Relaxed structures from a DFT study of the reaction Ca* + AlCl3(g) → [1 Al in Ca's place, with 1 Cl adsorbed]* + CaCl2(g) at a top Ca atom (originally bonded to 5 O) on bare CaO(100)

They can include metastable forms and reference structures, such as a clean host or a free molecule. Learned potentials proposed many of the starting structures, and made any amorphous part.

A slab (AlCa47ClO48), relaxed in r2SCAN+rVV10 with the first 24 atoms held:
97
Lattice="12.1866 0 0 4.6871 11.2492 0 0 0 27.5" pbc="T T F"
O 0 0.001 6.023
Ca 9.844 0.47 6
O 7.499 0.938 6.024
Ca 5.157 1.407 6
O 2.812 1.876 6.024
Ca 12.656 2.345 6
O 10.311 2.813 6.023
Ca 7.969 3.282 6
O 5.623 3.75 6.023
Ca 3.282 4.218 6.001
O 13.123 4.688 6.023
Ca 10.781 5.157 6.001
O 8.436 5.625 6.024
Ca 6.093 6.094 6
O 3.749 6.563 6.024
Ca 13.593 7.032 6
O 11.249 7.5 6.023
Ca 8.906 7.969 6
O 6.562 8.437 6.024
Ca 4.219 8.906 6.001
O 14.061 9.375 6.024
Ca 11.718 9.844 6
O 9.374 10.313 6.023
Ca 7.031 10.781 6
O 5.155 1.409 8.348
Ca 8.434 5.624 8.349
O 6.099 6.092 8.347
O 13.599 7.021 8.34
Ca 11.263 7.495 8.349
O 8.905 7.973 8.319
O 11.716 9.834 8.344
Ca 9.382 10.336 8.346
Ca 12.182 0.01 8.375
O 9.847 0.468 8.351
Ca 7.506 0.929 8.373
Ca 2.806 1.88 8.376
O 12.655 2.348 8.357
Ca 10.311 2.806 8.373
O 7.97 3.291 8.359
Ca 5.626 3.741 8.368
O 3.279 4.221 8.363
Ca 13.124 4.677 8.374
O 10.767 5.155 8.35
Ca 3.743 6.56 8.364
Ca 6.551 8.449 8.355
O 4.218 8.903 8.352
Ca 14.063 9.378 8.37
O 7.032 10.785 8.352
Ca 8.945 8.051 10.637
O 7.496 0.891 10.746
Ca 10.777 5.156 10.738
Ca 6.083 6.093 10.712
Ca 13.568 7.008 10.748
O 11.248 7.471 10.735
O 12.186 0.002 10.789
Ca 9.842 0.476 10.786
Ca 5.174 1.401 10.765
O 2.819 1.877 10.789
Ca 12.636 2.365 10.809
O 10.3 2.826 10.778
Ca 7.972 3.249 10.789
O 5.639 3.756 10.772
Ca 3.292 4.206 10.784
O 13.105 4.682 10.82
O 8.404 5.728 10.794
O 3.781 6.55 10.796
O 6.558 8.445 10.751
Ca 4.213 8.912 10.761
O 14.068 9.367 10.769
Ca 11.733 9.797 10.766
O 9.378 10.316 10.76
Ca 7.018 10.797 10.757
Al 8.466 6.005 12.639
O 10.059 5.257 12.915
O 8.853 7.785 12.932
O 7.907 3.011 13.032
O 6.681 5.986 12.999
O 13.647 7.01 13.003
O 9.848 0.406 13.104
Ca 7.495 0.836 13.137
O 5.145 1.332 13.088
Ca 2.858 1.848 13.143
O 12.669 2.363 13.112
Ca 5.782 3.725 13.148
O 3.37 4.239 13.126
Ca 3.656 6.58 13.118
Ca 6.576 8.444 13.095
O 4.259 8.831 13.1
Ca 14.043 9.336 13.129
O 11.677 9.723 13.103
Ca 9.39 10.285 13.098
O 7.057 10.735 13.094
Ca 12.163 0.031 13.15
Ca 10.162 2.919 13.207
Ca 13.269 4.637 13.305
Ca 11.245 7.357 13.295
Cl 11.988 5.626 15.475

A slab (AlCa47ClO48), relaxed in r2SCAN+rVV10 with the first 24 atoms held:
97
Lattice="12.1866 0 0 4.6871 11.2492 0 0 0 27.5" pbc="T T F"
O 0 0.001 6.023
Ca 9.844 0.47 6
O 7.499 0.938 6.024
Ca 5.157 1.407 6
O 2.812 1.876 6.024
Ca 12.656 2.345 6
O 10.311 2.813 6.023
Ca 7.969 3.282 6
O 5.623 3.75 6.023
Ca 3.282 4.218 6.001
O 13.123 4.688 6.023
Ca 10.781 5.157 6.001
O 8.436 5.625 6.024
Ca 6.093 6.094 6
O 3.749 6.563 6.024
Ca 13.593 7.032 6
O 11.249 7.5 6.023
Ca 8.906 7.969 6
O 6.562 8.437 6.024
Ca 4.219 8.906 6.001
O 14.061 9.375 6.024
Ca 11.718 9.844 6
O 9.374 10.313 6.023
Ca 7.031 10.781 6
Ca 7.498 0.914 8.344
O 5.159 1.414 8.34
O 7.973 3.281 8.32
Ca 5.612 3.756 8.35
O 3.277 4.228 8.337
O 13.592 7.03 8.343
O 11.719 9.841 8.344
O 9.846 0.471 8.35
Ca 2.806 1.876 8.368
O 12.658 2.349 8.354
Ca 10.331 2.806 8.357
Ca 13.126 4.691 8.368
O 10.769 5.158 8.362
Ca 8.437 5.628 8.355
O 6.105 6.094 8.363
Ca 3.747 6.575 8.372
Ca 11.246 7.505 8.365
O 8.899 7.957 8.354
Ca 6.559 8.443 8.373
O 4.221 8.904 8.359
Ca 14.069 9.371 8.374
Ca 9.368 10.315 8.366
O 7.027 10.781 8.352
Ca 4.691 11.245 8.379
Ca 7.957 3.199 10.632
Ca 5.143 1.424 10.736
O 5.642 3.763 10.735
Ca 3.281 4.251 10.742
O 9.378 10.352 10.735
O 0.004 0.002 10.8
Ca 9.867 0.457 10.757
O 7.504 0.934 10.753
O 2.812 1.881 10.769
Ca 12.67 2.37 10.787
O 10.321 2.817 10.762
O 13.105 4.698 10.801
Ca 10.803 5.161 10.753
O 8.425 5.543 10.842
Ca 6.076 6.102 10.756
O 3.766 6.57 10.807
Ca 13.574 7.029 10.763
O 11.217 7.493 10.756
Ca 8.908 7.997 10.78
O 6.569 8.42 10.785
Ca 4.224 8.881 10.814
O 14.063 9.389 10.775
Ca 11.709 9.838 10.755
Ca 7.029 10.783 10.774
Al 8.371 5.252 12.681
O 8.013 3.455 12.93
O 3.365 4.232 12.984
O 10.151 5.273 13.029
O 6.739 5.958 13.031
O 13.487 7.071 13.004
O 8.956 8.224 13.022
O 9.832 0.522 13.094
Ca 7.505 0.942 13.087
O 5.21 1.491 13.075
Ca 2.836 1.903 13.127
O 12.646 2.434 13.122
Ca 10.315 2.83 13.112
Ca 5.642 3.78 13.103
Ca 11.105 7.513 13.149
O 4.229 8.862 13.139
Ca 14.006 9.386 13.136
O 11.728 9.915 13.078
Ca 9.39 10.399 13.124
O 7.028 10.835 13.097
Ca 6.707 8.386 13.162
Ca 4.705 11.232 13.156
Ca 13.323 4.698 13.336
Ca 3.534 6.618 13.347
Cl 2.356 5.626 15.683

A slab (AlCa47ClO48), relaxed in r2SCAN+rVV10 with the first 24 atoms held:
97
Lattice="12.1866 0 0 4.6871 11.2492 0 0 0 27.5" pbc="T T F"
O 0 0.001 6.023
Ca 9.844 0.47 6
O 7.499 0.938 6.024
Ca 5.157 1.407 6
O 2.812 1.876 6.024
Ca 12.656 2.345 6
O 10.311 2.813 6.023
Ca 7.969 3.282 6
O 5.623 3.75 6.023
Ca 3.282 4.218 6.001
O 13.123 4.688 6.023
Ca 10.781 5.157 6.001
O 8.436 5.625 6.024
Ca 6.093 6.094 6
O 3.749 6.563 6.024
Ca 13.593 7.032 6
O 11.249 7.5 6.023
Ca 8.906 7.969 6
O 6.562 8.437 6.024
Ca 4.219 8.906 6.001
O 14.061 9.375 6.024
Ca 11.718 9.844 6
O 9.374 10.313 6.023
Ca 7.031 10.781 6
O 9.841 0.465 8.327
Ca 7.496 0.914 8.343
O 5.157 1.416 8.338
O 12.661 2.353 8.332
O 7.968 3.284 8.325
O 11.717 9.836 8.346
O 7.029 10.782 8.35
Ca 2.807 1.874 8.366
Ca 10.326 2.803 8.351
Ca 5.617 3.752 8.356
O 3.28 4.233 8.358
Ca 13.124 4.691 8.368
O 10.768 5.161 8.362
Ca 8.44 5.625 8.355
O 6.107 6.094 8.368
Ca 3.749 6.578 8.378
O 13.594 7.028 8.359
Ca 11.244 7.503 8.37
O 8.901 7.954 8.36
Ca 6.562 8.448 8.375
O 4.222 8.9 8.358
Ca 14.068 9.373 8.372
Ca 9.366 10.316 8.37
Ca 4.692 11.245 8.367
Ca 9.875 0.467 10.739
O 7.483 0.933 10.739
Ca 5.146 1.419 10.738
O 10.314 2.815 10.727
Ca 7.983 3.183 10.652
O 9.375 10.35 10.74
O 0.006 0.002 10.76
O 2.825 1.898 10.767
Ca 12.638 2.333 10.751
O 5.628 3.772 10.758
Ca 3.29 4.229 10.75
O 13.115 4.72 10.8
Ca 10.778 5.128 10.758
Ca 6.105 6.104 10.751
O 3.772 6.57 10.831
Ca 13.559 7.052 10.766
O 11.228 7.485 10.779
Ca 8.909 8.004 10.787
O 6.572 8.423 10.787
Ca 4.238 8.94 10.81
O 14.059 9.358 10.772
Ca 11.71 9.847 10.758
Ca 7.008 10.796 10.792
O 8.429 5.539 10.857
Al 8.384 5.238 12.699
O 9.767 0.462 12.969
O 12.704 2.469 12.985
O 8.017 3.45 12.95
O 10.171 5.27 13.044
O 6.737 5.954 13.038
O 8.954 8.229 13.03
Ca 7.516 0.931 13.09
O 5.199 1.5 13.075
Ca 2.803 1.89 13.128
Ca 5.662 3.767 13.107
O 3.33 4.306 13.106
Ca 13.229 4.665 13.128
Ca 3.611 6.644 13.143
O 13.541 7.004 13.113
O 4.238 8.858 13.136
Ca 14.022 9.423 13.138
O 11.722 9.891 13.081
Ca 9.387 10.409 13.131
O 7.028 10.84 13.108
Ca 11.084 7.523 13.155
Ca 6.705 8.422 13.166
Ca 12.163 0.051 13.342
Ca 10.336 2.744 13.308
Cl 11.233 1.439 15.64

A slab (AlCa47ClO48), relaxed in r2SCAN+rVV10 with the first 24 atoms held:
97
Lattice="12.1866 0 0 4.6871 11.2492 0 0 0 27.5" pbc="T T F"
O 0 0.001 6.023
Ca 9.844 0.47 6
O 7.499 0.938 6.024
Ca 5.157 1.407 6
O 2.812 1.876 6.024
Ca 12.656 2.345 6
O 10.311 2.813 6.023
Ca 7.969 3.282 6
O 5.623 3.75 6.023
Ca 3.282 4.218 6.001
O 13.123 4.688 6.023
Ca 10.781 5.157 6.001
O 8.436 5.625 6.024
Ca 6.093 6.094 6
O 3.749 6.563 6.024
Ca 13.593 7.032 6
O 11.249 7.5 6.023
Ca 8.906 7.969 6
O 6.562 8.437 6.024
Ca 4.219 8.906 6.001
O 14.061 9.375 6.024
Ca 11.718 9.844 6
O 9.374 10.313 6.023
Ca 7.031 10.781 6
Ca 7.493 0.913 8.347
O 5.159 1.413 8.341
O 12.656 2.349 8.334
O 7.969 3.282 8.318
Ca 5.611 3.752 8.349
O 3.278 4.232 8.337
O 11.719 9.837 8.349
Ca 0.006 -0.001 8.37
O 9.841 0.465 8.351
Ca 2.809 1.875 8.365
Ca 10.327 2.805 8.355
Ca 13.126 4.691 8.369
O 10.769 5.16 8.364
Ca 8.44 5.627 8.354
O 6.106 6.097 8.361
Ca 3.745 6.574 8.372
O 13.592 7.029 8.362
Ca 11.248 7.503 8.37
O 8.904 7.956 8.359
Ca 6.565 8.45 8.373
O 4.221 8.905 8.355
Ca 14.066 9.368 8.378
Ca 9.369 10.318 8.37
O 7.03 10.783 8.35
Ca 7.951 3.194 10.631
O 10.298 2.815 10.743
O 5.64 3.764 10.732
Ca 3.279 4.222 10.74
Ca 6.091 6.1 10.735
O 9.38 10.35 10.743
Ca 9.863 0.459 10.756
O 7.501 0.927 10.759
Ca 5.125 1.428 10.756
O 2.816 1.894 10.764
Ca 12.674 2.36 10.758
O 13.109 4.701 10.8
Ca 10.799 5.146 10.758
O 8.42 5.547 10.841
O 3.771 6.588 10.801
Ca 13.562 7.015 10.794
O 11.233 7.484 10.783
Ca 8.909 8.002 10.783
O 6.575 8.426 10.781
Ca 4.238 8.915 10.784
O 14.061 9.368 10.793
Ca 11.708 9.839 10.764
Ca 7.036 10.813 10.788
O 4.688 11.243 10.776
Al 8.358 5.256 12.68
O 8.001 3.462 12.927
O 12.574 2.387 12.996
O 3.408 4.345 12.981
O 10.135 5.277 13.032
O 6.719 5.97 13.024
O 8.96 8.224 13.028
Ca 0.023 0.019 13.148
O 9.817 0.505 13.092
Ca 7.501 0.932 13.094
O 5.21 1.489 13.088
Ca 10.308 2.82 13.102
Ca 5.644 3.77 13.107
Ca 3.636 6.628 13.132
O 13.557 6.993 13.133
O 4.243 8.87 13.116
Ca 14.027 9.39 13.142
O 11.738 9.893 13.089
Ca 9.388 10.406 13.135
O 7.033 10.837 13.106
Ca 11.09 7.499 13.16
Ca 6.712 8.414 13.153
Ca 2.811 1.915 13.313
Ca 13.338 4.59 13.348
Cl 2 3.28 15.653
